Relaxed surfaces of PbGe4O10 (Pnnm)

Miller indices refer to the conventional cell with roughly a = 4.4 Å, b = 4.9 Å, c = 13.9 Å. A slab's termination, or an adsorbate's site, needn't be the most stable one. Unless it was free, the lattice is the bulk crystal's, which may come from another functional.

A (103) slab (48 Ge, 120 O and 12 Pb atoms), relaxed in r2SCAN+rVV10 with the first 60 atoms held:
180
Lattice="4.8691 0 0 0 19.2446 0 0 0 33.3899" pbc="T T F"
O 4.001 1.899 13.619
O 3.303 11.521 13.619
Pb 0 3.9 13.813
Pb 2.435 13.522 13.813
O 0.868 5.901 14.008
O 1.566 15.523 14.008
Ge 0 7.578 14.264
O 4.024 9.262 14.27
Ge 2.435 17.201 14.264
O 3.279 18.885 14.27
Ge 2.435 1.329 14.423
Ge 0 10.952 14.423
O 1.791 3.076 14.674
O 0.643 12.698 14.674
O 3.279 6.697 14.884
O 4.024 16.319 14.884
O 0.868 0.55 15.027
O 1.566 10.173 15.027
O 4.001 4.18 15.804
O 3.303 13.803 15.804
O 0.845 7.656 15.947
O 1.59 17.279 15.947
O 3.078 1.655 16.157
O 4.226 11.277 16.157
Ge 2.435 3.401 16.408
Ge 0 13.024 16.408
O 1.59 5.091 16.561
Ge 2.435 6.775 16.567
O 0.845 14.713 16.561
Ge 0 16.397 16.567
O 3.303 8.452 16.823
O 4.001 18.075 16.823
Pb 0 0.831 17.018
Pb 2.435 10.453 17.018
O 0.868 2.832 17.212
O 1.566 12.454 17.212
Ge 0 4.509 17.469
O 4.024 6.193 17.474
Ge 2.435 14.132 17.469
O 3.279 15.816 17.474
Ge 0 7.883 17.628
Ge 2.435 17.505 17.628
O 1.791 0.007 17.878
O 0.643 9.629 17.878
O 3.279 3.628 18.089
O 4.024 13.25 18.089
O 1.566 7.104 18.232
O 0.868 16.726 18.232
O 4.001 1.112 19.008
O 3.303 10.734 19.008
O 0.845 4.588 19.151
O 1.59 14.21 19.151
O 4.226 8.208 19.362
O 3.078 17.831 19.362
Ge 2.435 0.332 19.612
Ge 0 9.955 19.612
O 1.59 2.022 19.766
Ge 2.435 3.706 19.771
O 0.845 11.644 19.766
Ge 0 13.328 19.771
O 1.905 2.867 7.006
O 0.53 12.489 7.006
Pb 2.758 0.845 7.184
O 2.277 8.513 7.166
Pb 4.546 10.467 7.184
O 0.158 18.136 7.166
O 2.854 5.646 7.495
O 4.449 15.268 7.495
Ge 2.619 3.98 8.077
O 1.801 9.594 8.057
Ge 4.684 13.603 8.077
O 0.634 19.217 8.057
Ge 2.174 7.057 8.23
Ge 0.261 16.679 8.23
O 4.149 3.218 8.494
O 3.155 12.84 8.494
O 0.509 6.862 8.638
O 1.925 16.484 8.638
O 3.305 0.708 9.404
O 3.999 10.33 9.404
O 1.584 4.202 9.567
O 0.85 13.825 9.567
O 2.988 7.796 9.653
O 4.316 17.418 9.653
Ge 2.431 9.582 9.925
Ge 0.003 19.204 9.925
O 0.881 1.635 10.094
Ge 4.854 3.301 10.142
O 1.554 11.257 10.094
Ge 2.45 12.923 10.142
O 3.956 5.003 10.401
O 3.347 14.625 10.401
Pb 4.834 6.999 10.645
Pb 2.47 16.622 10.645
O 0.877 8.995 10.741
O 1.558 18.617 10.741
Ge 2.45 1.027 11.038
Ge 4.854 10.649 11.038
O 3.272 2.723 11.094
O 4.031 12.345 11.094
Ge 2.428 4.399 11.261
Ge 0.006 14.022 11.261
O 1.789 6.152 11.482
O 0.645 15.775 11.482
O 4.045 0.13 11.659
O 3.259 9.753 11.659
O 0.842 3.633 11.823
O 1.592 13.255 11.823
O 3.991 7.263 12.599
O 3.312 16.885 12.599
O 1.595 1.1 12.731
O 0.839 10.722 12.731
O 3.078 4.734 12.975
O 4.225 14.356 12.975
Ge 2.424 6.477 13.208
Ge 0.011 16.099 13.208
Ge 0.003 0.227 13.345
Ge 2.432 9.849 13.345
O 1.581 8.161 13.351
O 0.853 17.784 13.351
O 3.289 5.403 20.001
O 4.015 15.026 20.001
Pb 2.422 7.404 20.196
Pb 0.013 17.026 20.196
O 1.569 9.37 20.407
O 0.866 18.993 20.407
Ge 4.858 1.428 20.717
O 4 3.133 20.688
Ge 2.446 11.05 20.717
O 3.304 12.756 20.688
Ge 4.843 4.81 20.816
Ge 2.461 14.433 20.816
O 0.651 6.553 21.086
O 1.784 16.176 21.086
O 3.262 0.544 21.316
O 4.042 10.166 21.316
O 1.549 4.048 21.421
O 0.885 13.67 21.421
O 3.197 7.653 22.259
O 4.106 17.275 22.259
O 0.807 1.522 22.352
O 1.628 11.144 22.352
O 4.152 5.172 22.507
O 3.152 14.794 22.507
Ge 4.794 6.915 22.731
Ge 2.51 16.537 22.731
Ge 2.36 0.672 23.038
O 0.843 8.532 22.957
Ge 0.075 10.295 23.038
O 1.592 18.154 22.957
O 3.342 2.257 23.308
O 3.962 11.879 23.308
Pb 2.417 4.168 23.36
Pb 0.017 13.791 23.36
O 1.415 6.225 23.762
O 1.019 15.847 23.762
Ge 2.438 8.131 23.927
Ge 4.866 17.753 23.927
O 3.951 0.044 24.006
O 3.353 9.666 24.006
O 0.554 3.539 24.221
O 1.88 13.161 24.221
Ge 0.001 1.687 24.275
Ge 2.433 11.309 24.275
O 4.05 7.079 24.485
O 3.254 16.701 24.485
O 1.528 0.895 24.628
O 0.906 10.517 24.628
O 2.975 4.608 25.321
O 4.329 14.23 25.321
Ge 0.654 6.619 25.415
Ge 1.781 16.241 25.415
O 1.754 7.934 25.623
O 0.681 17.556 25.623
Ge 4.504 3.904 25.744
Ge 2.8 13.526 25.744
O 4.371 2.196 26.014
O 2.932 11.818 26.014
O 0.437 5.303 26.529
O 1.998 14.926 26.529
